Relaxed point defects in FeGeSi30 (P1)

Each is one defect in a periodic cell, named by the atoms that it adds and removes. Nearby atoms may have rearranged, and its site needn't be the most stable one. Unless it was free, the lattice is the bulk crystal's, which may come from another functional.

One Fe vacancy (FeGe2Si60, charge +2), relaxed in r2SCAN:
63
Lattice="5.1526 -2.0226 -8.5232 5.155 -8.7595 -0.0009 -12.0228 -8.759 -0.0014" pbc="T T T"
Si -0.87 -17.363 -8.5
Fe 1.725 -10.792 -8.508
Si 2.531 -8.699 -8.521
Si 2.566 -14.483 -7.984
Si -5.13 -12.314 -8.015
Si 3.357 -12.261 -8.024
Si 5.954 -5.703 -8.007
Si 6.862 -9.382 -7.477
Si -0.858 -7.238 -7.451
Si -4.304 -15.953 -7.449
Si -1.703 -9.425 -7.442
Si 0.088 -10.896 -6.985
Si 8.616 -10.882 -6.979
Ge 2.595 -4.373 -6.97
Ge -0.848 -13.119 -6.933
Si 0.872 -14.678 -6.397
Si -5.161 -8.127 -6.355
Si 3.423 -8.12 -6.399
Si 4.3 -5.929 -6.377
Si -4.321 -11.763 -5.871
Si 4.273 -11.796 -5.887
Si -3.417 -9.605 -5.825
Si 5.141 -9.628 -5.83
Si -3.438 -15.49 -5.318
Si -2.605 -13.304 -5.327
Si 0.013 -6.741 -5.321
Si 0.831 -4.535 -5.323
Si 0.855 -10.451 -4.798
Si -7.691 -10.43 -4.84
Si 1.731 -8.28 -4.774
Si -6.87 -8.241 -4.761
Si -6.015 -11.965 -4.266
Si 2.569 -11.959 -4.288
Si -3.441 -5.409 -4.243
Si 5.151 -5.399 -4.25
Si -5.152 -15.664 -3.727
Si -2.579 -9.101 -3.685
Si 6.033 -9.092 -3.699
Si -1.711 -6.918 -3.729
Si -1.756 -12.815 -3.188
Si -0.879 -10.628 -3.203
Si 1.699 -4.055 -3.203
Si 2.569 -1.879 -3.249
Si -0.018 -14.33 -2.669
Si 3.42 -5.563 -2.677
Si -5.993 -7.761 -2.63
Si 2.56 -7.736 -2.613
Si 4.262 -9.292 -2.15
Si -5.153 -11.452 -2.122
Si -1.73 -2.732 -2.111
Si -4.261 -9.255 -2.017
Si -4.306 -15.229 -1.586
Si -3.465 -12.997 -1.567
Si -0.895 -6.434 -1.588
Si -0.018 -4.247 -1.604
Si -8.594 -10.109 -1.12
Si -0.036 -10.126 -1.071
Si 0.819 -7.937 -1.057
Si -7.708 -7.932 -1.048
Si 1.675 -11.671 -0.569
Si -7.773 -13.854 -0.537
Si -6.872 -11.672 -0.544
Si -4.317 -5.104 -0.532

One Fe vacancy (FeGe2Si60, charge -2), loosely relaxed in r2SCAN:
63
Lattice="5.1526 -2.0226 -8.5232 5.155 -8.7595 -0.0009 -12.0228 -8.759 -0.0014" pbc="T T T"
Si -1.08 -17.483 -8.368
Si 2.546 -14.46 -7.974
Si 3.364 -12.239 -8.014
Si 5.985 -5.732 -7.962
Si -5.47 -12.194 -7.902
Si 9.498 -10.78 -7.759
Si 7.168 -9.553 -7.537
Si -0.885 -7.238 -7.454
Si -1.747 -9.428 -7.426
Si 7.707 -7.249 -7.447
Si 0.075 -10.892 -6.991
Ge 2.758 -4.195 -7.03
Ge -0.882 -13.117 -6.911
Si -0.035 -16.833 -6.362
Si 0.862 -14.674 -6.366
Si 3.498 -8.195 -6.41
Si 4.264 -5.962 -6.398
Si 4.317 -11.809 -5.88
Si 5.308 -9.671 -5.874
Si -4.342 -11.81 -5.845
Si -3.477 -9.614 -5.82
Si 0.06 -6.732 -5.356
Si 0.939 -4.525 -5.394
Si -3.468 -15.526 -5.286
Si -2.638 -13.32 -5.278
Si -7.698 -10.452 -5.048
Si 0.855 -10.467 -4.803
Si 1.757 -8.294 -4.807
Si -6.88 -8.272 -4.743
Si 2.589 -11.973 -4.274
Si -6.063 -11.947 -4.252
Si 5.126 -5.413 -4.251
Si -3.438 -5.405 -4.235
Si -5.2 -15.702 -3.675
Si -2.59 -9.094 -3.69
Si -1.679 -6.913 -3.738
Si 5.939 -9.133 -3.627
Si 2.591 -1.844 -3.292
Si -0.891 -10.639 -3.189
Si 1.708 -4.04 -3.211
Si -1.799 -12.826 -3.14
Si 2.583 -7.783 -2.663
Si -6.056 -7.757 -2.595
Si -5.189 -5.571 -2.642
Si 3.414 -5.57 -2.638
Si 3.41 -11.458 -2.133
Si -5.23 -11.428 -2.087
Si -4.301 -9.245 -2.028
Si 4.23 -9.261 -1.873
Si -0.862 -6.429 -1.584
Si -0.015 -4.21 -1.591
Si -4.463 -15.216 -1.478
Si -3.551 -13.006 -1.532
Si -0.011 -10.129 -1.064
Si 0.871 -7.932 -1.061
Si -8.779 -10.067 -1.047
Si -7.82 -7.911 -1.021
Si -7.748 -13.787 -0.498
Si -7 -11.571 -0.534
Si -4.312 -5.114 -0.509
Si -3.445 -2.928 -0.533
Fe -3.447 -8.786 -0.005
Si -2.612 -6.711 -0.003

One Fe vacancy (FeGe2Si60, charge -4), loosely relaxed in r2SCAN:
63
Lattice="5.1526 -2.0226 -8.5232 5.155 -8.7595 -0.0009 -12.0228 -8.759 -0.0014" pbc="T T T"
Si -1.01 -17.671 -8.461
Si 2.537 -8.753 -8.487
Si -5.484 -12.039 -8.155
Si 2.566 -14.437 -7.986
Si 3.346 -12.193 -7.989
Si 6.043 -5.645 -7.996
Si -1.713 -9.435 -7.456
Si -0.872 -7.233 -7.451
Si 7.705 -7.239 -7.473
Si 8.971 -10.852 -7.376
Si 6.968 -9.498 -7.418
Si 0.14 -10.88 -7.025
Ge 2.646 -4.272 -6.952
Ge -0.854 -13.106 -6.943
Si -0.03 -16.861 -6.453
Si 0.867 -14.685 -6.382
Si 3.46 -8.121 -6.381
Si 4.32 -5.92 -6.407
Si -4.375 -11.805 -5.989
Si -3.47 -9.628 -5.87
Si 4.3 -11.795 -5.844
Si 5.199 -9.615 -5.811
Si -3.469 -15.507 -5.323
Si -2.652 -13.287 -5.334
Si 0.023 -6.748 -5.307
Si 0.878 -4.55 -5.321
Si -7.769 -10.454 -4.962
Si -1.734 -17.032 -4.824
Si 0.868 -10.443 -4.808
Si 1.76 -8.261 -4.744
Si -6.046 -11.944 -4.323
Si 5.141 -5.403 -4.252
Si 2.584 -11.954 -4.239
Si -3.431 -5.399 -4.245
Si -5.171 -15.691 -3.676
Si -2.604 -9.111 -3.721
Si -1.714 -6.927 -3.713
Si 5.94 -9.122 -3.586
Si -1.753 -12.813 -3.195
Si -0.877 -10.621 -3.203
Si 1.716 -4.059 -3.171
Si 2.587 -1.853 -3.239
Si -6.047 -7.766 -2.668
Si -5.177 -5.578 -2.662
Si 2.664 -7.826 -2.578
Si 3.44 -5.588 -2.616
Si -5.182 -11.457 -2.155
Si 3.454 -11.416 -2.099
Si -4.321 -9.254 -2.098
Si 4.392 -9.262 -1.714
Si -3.475 -12.991 -1.583
Si -0.872 -6.443 -1.561
Si -0.019 -4.227 -1.566
Si -4.391 -15.182 -1.493
Si -0.023 -10.123 -1.05
Si -7.773 -7.93 -1.061
Si -8.674 -10.122 -1.034
Si 0.878 -7.933 -1.033
Si -6.922 -11.635 -0.578
Si -7.669 -13.873 -0.483
Si -4.298 -5.119 -0.517
Si -3.446 -2.92 -0.541
Fe -3.453 -8.79 -0.08

One Fe vacancy (FeGe2Si60, charge +1, atomic moments summing to 0.5 μB), relaxed in r2SCAN:
63
Lattice="5.1526 -2.0226 -8.5232 5.155 -8.7595 -0.0009 -12.0228 -8.759 -0.0014" pbc="T T T"
Fe 1.718 -10.791 -8.519
Si -1.1 -17.61 -8.353
Si 2.549 -14.486 -7.991
Si -5.071 -12.381 -7.993
Si 3.353 -12.261 -8.042
Si 5.939 -5.716 -8.01
Si 6.903 -9.395 -7.496
Si -0.86 -7.227 -7.456
Si -4.318 -15.948 -7.436
Si -1.719 -9.417 -7.425
Si 8.891 -10.673 -7.103
Si 0.081 -10.893 -6.993
Ge 2.695 -4.221 -7.007
Ge -0.857 -13.122 -6.925
Si 0.855 -14.703 -6.399
Si -5.204 -8.123 -6.355
Si 3.431 -8.113 -6.415
Si 4.286 -5.901 -6.381
Si 4.278 -11.789 -5.908
Si 5.172 -9.622 -5.89
Si -4.321 -11.766 -5.849
Si -3.444 -9.593 -5.817
Si 0.889 -4.488 -5.369
Si -3.46 -15.494 -5.281
Si -2.609 -13.313 -5.302
Si 0.034 -6.706 -5.344
Si 0.851 -10.453 -4.807
Si -7.7 -10.401 -4.829
Si 1.729 -8.27 -4.796
Si -6.863 -8.222 -4.709
Si -6.03 -11.952 -4.258
Si 2.566 -11.98 -4.313
Si -3.449 -5.414 -4.262
Si 5.145 -5.395 -4.245
Si 6.018 -9.114 -3.755
Si -5.183 -15.68 -3.686
Si -2.575 -9.092 -3.688
Si -1.697 -6.903 -3.737
Si 2.571 -1.87 -3.252
Si -0.889 -10.64 -3.199
Si 1.712 -4.056 -3.21
Si -1.78 -12.836 -3.15
Si 2.586 -7.773 -2.65
Si 3.421 -5.583 -2.663
Si -6.014 -7.733 -2.581
Si -5.157 -5.557 -2.648
Si 3.418 -11.491 -2.169
Si 4.294 -9.327 -2.196
Si -5.158 -11.459 -2.114
Si -4.271 -9.249 -2.019
Si -0.869 -6.438 -1.593
Si -0.022 -4.239 -1.624
Si -4.447 -15.297 -1.48
Si -3.526 -13.059 -1.542
Si -8.583 -10.123 -1.121
Si -0.023 -10.126 -1.079
Si 0.86 -7.943 -1.075
Si -7.756 -7.926 -1.017
Si 1.722 -11.632 -0.564
Si -7.777 -13.873 -0.51
Si -6.878 -11.693 -0.537
Si -4.295 -5.069 -0.516
Si -2.615 -6.678 -0.011

One Fe vacancy (FeGe2Si60, charge -1, atomic moments summing to 1.7 μB), loosely relaxed in r2SCAN:
63
Lattice="5.1526 -2.0226 -8.5232 5.155 -8.7595 -0.0009 -12.0228 -8.759 -0.0014" pbc="T T T"
Si -0.926 -17.425 -8.484
Fe 1.697 -10.79 -8.519
Si 2.523 -8.693 -8.486
Si 5.006 -2.063 -8.369
Si 2.543 -14.462 -7.972
Si -5.227 -12.305 -7.978
Si 3.349 -12.241 -7.994
Si 5.988 -5.761 -7.954
Si 6.92 -9.535 -7.378
Si -1.733 -9.422 -7.432
Si 7.697 -7.307 -7.427
Si -0.886 -7.226 -7.433
Si 0.069 -10.894 -6.975
Ge -0.878 -13.122 -6.909
Ge 2.64 -4.15 -6.907
Si 0.848 -14.69 -6.369
Si -5.195 -8.107 -6.37
Si 3.398 -8.085 -6.373
Si 4.262 -5.877 -6.376
Si -4.337 -11.808 -5.845
Si 4.255 -11.787 -5.848
Si -3.469 -9.619 -5.83
Si 5.134 -9.605 -5.835
Si -3.471 -15.525 -5.3
Si -2.638 -13.323 -5.283
Si -0.022 -6.727 -5.297
Si 0.84 -4.526 -5.321
Si -7.826 -10.486 -4.911
Si 0.835 -10.447 -4.784
Si -6.922 -8.311 -4.782
Si 1.693 -8.256 -4.758
Si -6.089 -11.949 -4.283
Si 2.549 -11.964 -4.248
Si -3.473 -5.397 -4.232
Si 5.12 -5.404 -4.235
Si -5.192 -15.688 -3.695
Si -2.608 -9.102 -3.692
Si 5.961 -9.118 -3.678
Si -1.744 -6.908 -3.695
Si -1.757 -12.818 -3.163
Si -0.898 -10.622 -3.181
Si 1.672 -4.058 -3.17
Si 2.541 -1.867 -3.214
Si -6.045 -7.784 -2.624
Si 2.543 -7.772 -2.614
Si -5.192 -5.581 -2.634
Si 3.398 -5.579 -2.636
Si -5.197 -11.448 -2.127
Si -1.755 -2.704 -2.105
Si -4.303 -9.263 -2.035
Si 4.263 -9.271 -2.031
Si -4.344 -15.185 -1.557
Si -3.489 -12.981 -1.569
Si -0.039 -4.232 -1.56
Si -0.886 -6.439 -1.549
Si -8.637 -10.127 -1.06
Si -0.035 -10.124 -1.048
Si -7.773 -7.936 -1.033
Si 0.847 -7.941 -0.994
Si -7.763 -13.843 -0.5
Si -6.919 -11.649 -0.542
Si -4.315 -5.085 -0.493
Si -3.45 -2.871 -0.489

One Ge vacancy (Fe2GeSi60, charge +2), loosely relaxed in r2SCAN:
63
Lattice="5.1526 -2.0226 -8.5232 5.155 -8.7595 -0.0009 -12.0228 -8.759 -0.0014" pbc="T T T"
Si -0.939 -17.432 -8.489
Fe 1.692 -10.812 -8.522
Si 2.56 -14.476 -7.98
Si -5.172 -12.273 -8.017
Si 3.338 -12.25 -8.008
Si 5.906 -5.675 -8.038
Si -1.74 -9.449 -7.456
Si 6.852 -9.385 -7.463
Si -0.897 -7.269 -7.463
Si 7.688 -7.189 -7.443
Si 8.852 -10.566 -7.051
Si 0.063 -10.908 -6.98
Ge -0.852 -13.13 -6.939
Si 4.105 -5.892 -6.48
Si 0.875 -14.674 -6.378
Si -5.154 -8.1 -6.375
Si 3.367 -8.131 -6.418
Si -4.313 -11.781 -5.864
Si 4.343 -11.792 -5.896
Si -3.431 -9.613 -5.818
Si 5.159 -9.586 -5.84
Si 0.937 -4.615 -5.452
Si 0.016 -6.777 -5.356
Si -3.452 -15.478 -5.316
Si -2.598 -13.294 -5.308
Si -1.713 -16.975 -4.779
Si 0.887 -10.487 -4.806
Si -7.716 -10.421 -4.783
Si 1.717 -8.3 -4.769
Si -6.026 -11.961 -4.285
Si 5.072 -5.369 -4.33
Si 2.61 -11.99 -4.224
Si -3.416 -5.415 -4.235
Si -5.2 -15.647 -3.765
Si -2.529 -9.121 -3.683
Si 5.996 -9.079 -3.71
Si -1.695 -6.918 -3.723
Si 1.748 -4.055 -3.293
Si -1.733 -12.825 -3.168
Si -0.813 -10.667 -3.157
Si 2.551 -1.846 -3.234
Si -5.153 -5.559 -2.656
Si 3.424 -5.566 -2.674
Si -5.993 -7.76 -2.614
Si 2.57 -7.748 -2.641
Si -5.152 -11.472 -2.137
Si 4.312 -9.239 -2.055
Si -4.257 -9.277 -2.045
Si -1.698 -2.7 -2.037
Si 0.005 -4.25 -1.666
Si -4.363 -15.185 -1.6
Si -3.464 -12.999 -1.571
Si -0.87 -6.442 -1.586
Si -8.603 -10.124 -1.101
Si -7.763 -7.927 -1.074
Si 0.86 -7.937 -1.055
Si 0.032 -10.137 -0.977
Si -6.88 -11.652 -0.567
Si -7.774 -13.816 -0.533
Si -4.304 -5.125 -0.484
Si -3.41 -2.953 -0.385
Fe -11.957 -8.782 -0.047
Si -2.627 -6.722 -0.022

One Ge vacancy (Fe2GeSi60, charge -2, atomic moments summing to 2.2 μB), relaxed in r2SCAN:
63
Lattice="5.1526 -2.0226 -8.5232 5.155 -8.7595 -0.0009 -12.0228 -8.759 -0.0014" pbc="T T T"
Si -1.05 -17.57 -8.406
Si 2.587 -14.427 -8.014
Si 3.407 -12.202 -8.049
Si -5.439 -12.128 -7.997
Si 6.046 -5.682 -8.003
Fe 9.465 -10.835 -7.727
Si -4.275 -15.995 -7.471
Si 7.195 -9.548 -7.475
Si -1.706 -9.386 -7.459
Si -0.833 -7.195 -7.473
Si 2.811 -4.106 -7.071
Si 0.112 -10.853 -7.02
Ge -0.84 -13.086 -6.943
Si -0.001 -16.813 -6.413
Si 0.905 -14.641 -6.401
Si 3.528 -8.092 -6.427
Si 4.31 -5.846 -6.442
Si -4.31 -11.766 -5.912
Si 4.366 -11.741 -5.915
Si 5.315 -9.584 -5.872
Si -3.436 -9.574 -5.846
Si 1.022 -4.447 -5.45
Si 0.113 -6.664 -5.374
Si -3.426 -15.487 -5.32
Si -2.61 -13.275 -5.32
Si -7.705 -10.437 -5.152
Si 0.904 -10.414 -4.832
Si -6.847 -8.253 -4.797
Si 1.805 -8.237 -4.806
Si -6.85 -14.119 -4.279
Si 1.76 -14.113 -4.265
Si -6.024 -11.892 -4.312
Si 2.644 -11.919 -4.305
Si -1.633 -6.855 -3.754
Si -5.157 -15.663 -3.705
Si -2.536 -9.049 -3.724
Si 5.973 -9.091 -3.612
Si -9.372 -10.552 -3.334
Si -1.749 -12.792 -3.18
Si -0.844 -10.598 -3.217
Si 1.762 -3.984 -3.243
Si 0.01 -14.301 -2.677
Si 3.451 -5.539 -2.672
Si 2.628 -7.755 -2.641
Si -6.021 -7.733 -2.641
Si 3.462 -11.4 -2.151
Si -5.184 -11.399 -2.138
Si -4.244 -9.204 -2.044
Si 4.303 -9.209 -1.794
Si -3.51 -12.984 -1.575
Si -0.809 -6.386 -1.595
Si 0.031 -4.171 -1.624
Si -4.424 -15.2 -1.502
Si -8.712 -10.062 -1.076
Si 0.038 -10.086 -1.092
Si -7.769 -7.894 -1.056
Si 0.916 -7.893 -1.036
Si -6.939 -11.58 -0.562
Si -7.704 -13.812 -0.522
Si -4.269 -5.049 -0.539
Si -3.38 -2.86 -0.533
Fe -3.394 -8.724 -0.02
Si -2.567 -6.637 -0.02

One Ge vacancy (Fe2GeSi60, charge -4), loosely relaxed in r2SCAN:
63
Lattice="5.1526 -2.0226 -8.5232 5.155 -8.7595 -0.0009 -12.0228 -8.759 -0.0014" pbc="T T T"
Si -1.176 -17.683 -8.344
Si 2.582 -14.42 -8.004
Si 3.413 -12.194 -8.049
Si -5.607 -12.056 -7.96
Si 6.047 -5.663 -7.996
Fe 9.47 -10.836 -7.72
Si 7.394 -9.617 -7.526
Si -1.708 -9.386 -7.456
Si -0.832 -7.192 -7.477
Si 7.721 -7.242 -7.473
Si 2.933 -3.988 -7.134
Si 0.115 -10.856 -7.022
Ge -0.847 -13.091 -6.943
Si 4.292 -5.845 -6.452
Si -0.026 -16.825 -6.425
Si 0.891 -14.66 -6.4
Si 3.565 -8.116 -6.427
Si -4.327 -11.777 -5.925
Si 4.384 -11.739 -5.915
Si 5.395 -9.6 -5.905
Si -3.448 -9.582 -5.848
Si 1.093 -4.419 -5.514
Si 0.156 -6.643 -5.398
Si -3.435 -15.496 -5.317
Si -2.624 -13.278 -5.32
Si -7.688 -10.457 -5.301
Si 0.911 -10.42 -4.833
Si -6.855 -8.272 -4.792
Si 1.826 -8.243 -4.805
Si -6.853 -14.123 -4.282
Si 1.763 -14.119 -4.271
Si -6.039 -11.884 -4.313
Si 2.656 -11.922 -4.29
Si -1.607 -6.849 -3.77
Si -5.168 -15.676 -3.688
Si -2.536 -9.045 -3.729
Si 5.942 -9.104 -3.584
Si -9.36 -10.548 -3.374
Si 1.767 -3.985 -3.27
Si -1.776 -12.798 -3.173
Si -0.846 -10.603 -3.215
Si 0.005 -14.295 -2.673
Si 3.454 -5.537 -2.661
Si 2.651 -7.766 -2.637
Si -6.034 -7.731 -2.637
Si -5.207 -11.393 -2.133
Si 3.468 -11.377 -2.139
Si -4.248 -9.2 -2.04
Si -3.544 -12.996 -1.551
Si 4.294 -9.19 -1.646
Si -0.79 -6.386 -1.603
Si 0.041 -4.16 -1.629
Si -4.491 -15.22 -1.453
Si 0.048 -10.072 -1.095
Si -8.775 -10.05 -1.064
Si -7.795 -7.89 -1.048
Si 0.939 -7.879 -1.024
Si -6.978 -11.567 -0.559
Si -7.701 -13.814 -0.5
Si -4.259 -5.044 -0.536
Si -3.368 -2.852 -0.515
Fe -3.391 -8.722 -0.022
Si -2.555 -6.639 -0.025

One Ge vacancy (Fe2GeSi60, charge +1, atomic moments summing to 2.6 μB), loosely relaxed in r2SCAN:
63
Lattice="5.1526 -2.0226 -8.5232 5.155 -8.7595 -0.0009 -12.0228 -8.759 -0.0014" pbc="T T T"
Si -0.945 -17.313 -8.464
Fe 1.683 -10.79 -8.507
Si 5.991 -5.791 -8.085
Si 2.566 -14.472 -7.979
Si -5.121 -12.42 -8.035
Si 3.312 -12.23 -7.986
Si -4.273 -16.008 -7.458
Si -1.758 -9.465 -7.453
Si 6.873 -9.424 -7.479
Si -0.913 -7.294 -7.455
Si 8.86 -10.634 -7.106
Si 0.066 -10.894 -6.959
Ge -0.852 -13.123 -6.933
Si 4.246 -5.927 -6.522
Si 0.891 -14.649 -6.361
Si -5.146 -8.057 -6.352
Si 3.414 -8.127 -6.419
Si -4.314 -11.801 -5.887
Si 4.272 -11.801 -5.846
Si -3.455 -9.621 -5.828
Si 5.163 -9.626 -5.843
Si 0.891 -4.599 -5.652
Si -0.003 -6.758 -5.362
Si -3.446 -15.487 -5.311
Si -2.594 -13.297 -5.293
Si -1.697 -16.967 -4.756
Si 0.87 -10.463 -4.768
Si -7.684 -10.407 -4.836
Si 1.718 -8.279 -4.795
Si -6.023 -11.972 -4.297
Si 5.096 -5.391 -4.343
Si -3.427 -5.393 -4.212
Si 2.577 -11.966 -4.144
Si -5.193 -15.649 -3.743
Si -2.564 -9.114 -3.686
Si 5.998 -9.093 -3.702
Si -1.708 -6.921 -3.73
Si 1.714 -4.082 -3.424
Si 2.555 -1.88 -3.294
Si -1.722 -12.807 -3.159
Si -0.84 -10.632 -3.138
Si 3.407 -5.565 -2.719
Si 2.561 -7.757 -2.643
Si -6.002 -7.728 -2.597
Si -5.138 -5.535 -2.611
Si -5.145 -11.45 -2.153
Si 4.244 -9.32 -2.094
Si -4.271 -9.247 -2.028
Si -1.779 -2.732 -1.911
Si 0.003 -4.256 -1.717
Si -4.359 -15.166 -1.577
Si -3.462 -12.98 -1.575
Si -0.878 -6.444 -1.595
Si -8.599 -10.124 -1.152
Si 0.839 -7.954 -1.06
Si -7.782 -7.925 -1.073
Si 0.007 -10.152 -0.952
Si -7.769 -13.766 -0.577
Si -6.873 -11.615 -0.582
Si -4.302 -5.072 -0.442
Fe -11.848 -8.759 -0.082
Si -3.446 -2.888 -0.071
Si -2.63 -6.699 -0.01

One Ge vacancy (Fe2GeSi60, charge -1, atomic moments summing to 1.1 μB), loosely relaxed in r2SCAN:
63
Lattice="5.1526 -2.0226 -8.5232 5.155 -8.7595 -0.0009 -12.0228 -8.759 -0.0014" pbc="T T T"
Si -0.916 -17.374 -8.523
Fe 1.712 -10.827 -8.507
Si 1.975 -4.948 -8.261
Si -5.201 -12.36 -8.057
Si 6.001 -5.798 -8.079
Si 2.56 -14.474 -7.977
Si 3.362 -12.248 -7.989
Si -1.757 -9.454 -7.467
Si 6.886 -9.443 -7.461
Si 7.749 -7.254 -7.485
Si -0.9 -7.279 -7.448
Si 8.769 -10.825 -7.092
Si 0.073 -10.886 -6.982
Ge -0.854 -13.119 -6.946
Si 4.071 -5.858 -6.724
Si -0.001 -16.832 -6.385
Si 0.882 -14.652 -6.351
Si 3.424 -8.12 -6.424
Si -4.339 -11.788 -5.901
Si 5.145 -9.626 -5.855
Si 4.231 -11.794 -5.817
Si -3.447 -9.615 -5.822
Si 0.878 -4.558 -5.707
Si -3.445 -15.487 -5.338
Si -2.606 -13.287 -5.311
Si -0.003 -6.738 -5.344
Si -7.713 -10.403 -4.853
Si -1.695 -16.961 -4.761
Si 0.855 -10.447 -4.771
Si 1.73 -8.265 -4.785
Si 5.022 -5.386 -4.479
Si -6.057 -11.975 -4.313
Si -3.426 -5.377 -4.199
Si 2.567 -11.933 -4.108
Si -5.237 -15.635 -3.816
Si -2.555 -9.122 -3.662
Si 5.988 -9.097 -3.723
Si -1.709 -6.919 -3.722
Si 1.696 -4.072 -3.453
Si 2.555 -1.871 -3.286
Si -1.722 -12.792 -3.169
Si -0.809 -10.625 -3.084
Si 3.402 -5.556 -2.764
Si 2.581 -7.758 -2.63
Si -5.985 -7.71 -2.596
Si -5.123 -5.497 -2.575
Si -5.164 -11.463 -2.166
Si -4.278 -9.255 -2.017
Si 4.317 -9.274 -2.02
Si -1.749 -2.702 -1.864
Si 0.025 -4.256 -1.723
Si -4.366 -15.163 -1.641
Si -3.463 -12.98 -1.584
Si -0.872 -6.453 -1.585
Si -8.621 -10.129 -1.135
Si -7.786 -7.923 -1.097
Si 0.853 -7.97 -1.042
Si 0.125 -10.217 -0.876
Si -7.755 -13.808 -0.605
Si -6.89 -11.633 -0.587
Si -4.242 -5.027 -0.389
Fe -11.931 -8.753 -0.009
Si -2.633 -6.729 -0.004

One Ge vacancy (Fe2GeSi60, charge -3, atomic moments summing to 1.3 μB), relaxed in r2SCAN:
63
Lattice="5.1526 -2.0226 -8.5232 5.155 -8.7595 -0.0009 -12.0228 -8.759 -0.0014" pbc="T T T"
Si -1.112 -17.618 -8.395
Si 2.587 -14.425 -8.011
Si 3.41 -12.197 -8.044
Si -5.515 -12.1 -7.984
Si 6.046 -5.677 -7.99
Fe 9.464 -10.834 -7.734
Si -4.285 -15.998 -7.48
Si 7.277 -9.575 -7.488
Si -1.713 -9.388 -7.464
Si -0.831 -7.196 -7.473
Si 2.865 -4.055 -7.08
Si 0.111 -10.854 -7.022
Ge -0.844 -13.089 -6.948
Si -0.018 -16.82 -6.423
Si 0.898 -14.65 -6.4
Si 3.548 -8.107 -6.425
Si 4.3 -5.849 -6.443
Si -4.322 -11.775 -5.918
Si 4.377 -11.735 -5.908
Si 5.353 -9.588 -5.878
Si -3.445 -9.579 -5.849
Si 1.046 -4.436 -5.465
Si 0.125 -6.653 -5.377
Si -3.431 -15.489 -5.324
Si -2.615 -13.274 -5.32
Si -7.71 -10.457 -5.229
Si 0.909 -10.413 -4.834
Si -6.859 -8.271 -4.8
Si 1.814 -8.233 -4.808
Si -6.848 -14.12 -4.281
Si 1.766 -14.116 -4.267
Si -6.035 -11.884 -4.311
Si 2.649 -11.918 -4.298
Si -1.624 -6.86 -3.754
Si -5.16 -15.675 -3.703
Si -2.54 -9.054 -3.725
Si 5.968 -9.104 -3.595
Si -9.355 -10.55 -3.356
Si -1.757 -12.793 -3.177
Si -0.84 -10.598 -3.214
Si 1.76 -3.976 -3.247
Si 0.011 -14.3 -2.678
Si 3.45 -5.532 -2.671
Si 2.643 -7.758 -2.641
Si -6.03 -7.731 -2.645
Si -5.191 -11.401 -2.135
Si 3.473 -11.382 -2.147
Si -4.251 -9.204 -2.042
Si 4.319 -9.188 -1.728
Si -3.521 -12.994 -1.567
Si -0.798 -6.388 -1.592
Si 0.035 -4.166 -1.617
Si -4.452 -15.213 -1.488
Si -8.751 -10.06 -1.074
Si 0.046 -10.08 -1.087
Si -7.784 -7.901 -1.059
Si 0.933 -7.885 -1.03
Si -6.959 -11.566 -0.568
Si -7.703 -13.804 -0.518
Si -4.264 -5.042 -0.539
Si -3.364 -2.853 -0.521
Fe -3.395 -8.722 -0.022
Si -2.563 -6.637 -0.019

One Si vacancy (Fe2Ge2Si59, charge +2), loosely relaxed in r2SCAN:
63
Lattice="5.1526 -2.0226 -8.5232 5.155 -8.7595 -0.0009 -12.0228 -8.759 -0.0014" pbc="T T T"
Si 3.187 -11.864 -8.098
Si 2.605 -14.263 -8.017
Si -5.249 -12.286 -8.004
Si 5.964 -5.775 -8.001
Si 6.888 -9.474 -7.461
Si -1.655 -9.381 -7.474
Si 7.727 -7.26 -7.451
Si -0.881 -7.125 -7.431
Si 0.359 -10.72 -7.145
Ge -0.727 -12.966 -6.98
Si 3.521 -2.197 -6.983
Ge 2.56 -4.426 -6.916
Si 3.235 -8.34 -6.724
Si 0.899 -14.647 -6.412
Si -5.138 -8.116 -6.423
Si 4.215 -6.097 -6.444
Si -4.286 -11.816 -5.87
Si 4.223 -11.774 -5.942
Si -3.405 -9.628 -5.85
Si 5.086 -9.592 -5.876
Si -3.384 -15.498 -5.339
Si -2.516 -13.285 -5.334
Si 0.754 -4.543 -5.313
Si -0.026 -6.745 -5.249
Si 1.727 -8.266 -4.85
Si -7.74 -10.48 -4.792
Si 0.839 -10.431 -4.848
Si -6.834 -8.302 -4.771
Si 2.554 -11.939 -4.259
Si 5.123 -5.458 -4.298
Si -6.002 -11.965 -4.243
Si -3.429 -5.401 -4.226
Si -5.136 -15.675 -3.728
Si -2.608 -9.126 -3.701
Si 5.975 -9.105 -3.723
Si -1.776 -6.941 -3.615
Si -0.869 -10.632 -3.211
Si 2.504 -1.911 -3.201
Si -1.693 -12.82 -3.15
Si 1.597 -4.11 -3.148
Si 2.557 -7.788 -2.676
Si 3.387 -5.584 -2.673
Si -5.971 -7.781 -2.634
Si -5.14 -5.594 -2.594
Si -5.108 -11.38 -2.083
Si -1.763 -2.772 -2.084
Si 4.285 -9.277 -2.018
Si -4.138 -9.163 -1.855
Si -4.279 -15.17 -1.589
Si -3.44 -12.955 -1.568
Si -0.166 -4.423 -1.522
Si -1.13 -6.645 -1.298
Si -8.615 -10.133 -1.085
Si -0.059 -10.199 -1.044
Si 0.812 -7.989 -1.049
Si -7.717 -7.945 -1.04
Si -7.729 -13.862 -0.549
Si -6.88 -11.652 -0.528
Si -3.522 -3.055 -0.506
Si -4.097 -5.419 -0.378
Fe -3.215 -7.653 -0.227
Si -6.038 -15.463 -0.016
Fe -0.004 -0.045 0
